Relaxed crystal structures

YRh(BO3)2 (R-3), relaxed in r2SCAN:
{"group": "R-3", "cell": {"a": 4.803, "c": 15.66}, "sites": [["Y", "3a", 0, 0, 0], ["Rh", "3b", 0, 0, 0.5], ["B", "6c", 0, 0, 0.2393], ["O", "18f", 0.2753, -0.0206, 0.2434]]}

YIr(BO3)2 (R-3), relaxed in r2SCAN:
{"group": "R-3", "cell": {"a": 4.828, "c": 15.659}, "sites": [["Y", "3a", 0, 0, 0], ["Ir", "3b", 0, 0, 0.5], ["B", "6c", 0, 0, 0.2401], ["O", "18f", 0.2751, -0.0185, 0.2438]]}

YIr(BO3)2 (R-3), relaxed in HSE06:
{"group": "R-3", "cell": {"a": 4.809, "c": 15.69}, "sites": [["Y", "3a", 0, 0, 0], ["Ir", "3b", 0, 0, 0.5], ["B", "6c", 0, 0, 0.2399], ["O", "18f", 0.2748, -0.0198, 0.2437]]}

YMo(BO3)2 (R-3), relaxed in r2SCAN:
{"group": "R-3", "cell": {"a": 4.881, "c": 15.919}, "sites": [["Y", "3a", 0, 0, 0], ["Mo", "3b", 0, 0, 0.5], ["B", "6c", 0, 0, 0.2443], ["O", "18f", 0.2738, -0.0158, 0.2462]]}

YRh(BO3)2 (C2/c), relaxed in r2SCAN:
{"group": "C2/c", "cell": {"a": 9.051, "b": 8.534, "c": 4.926, "beta": 104.94}, "sites": [["Rh", "4e", 0, 0.9012, 0.25], ["Y", "4e", 0, 0.3217, 0.25], ["B", "8f", 0.2902, 0.0871, 0.2226], ["O", "8f", 0.1229, 0.0872, 0.1574], ["O", "8f", 0.3525, 0.2363, 0.3226], ["O", "8f", 0.3491, 0.026, -0.0127]]}

YRh(BO3)2 (R32), relaxed in r2SCAN:
{"group": "R32", "cell": {"a": 4.799, "c": 31.253}, "sites": [["Y", "6c", 0, 0, 0.3798], ["Rh", "6c", 0, 0, 0.1301], ["B", "3a", 0, 0, 0], ["B", "3b", 0, 0, 0.5], ["B", "6c", 0, 0, 0.2397], ["O", "9d", 0.7147, 0, 0], ["O", "9e", 0.713, 0, 0.5], ["O", "18f", 0.2981, 0.0246, 0.2421]]}
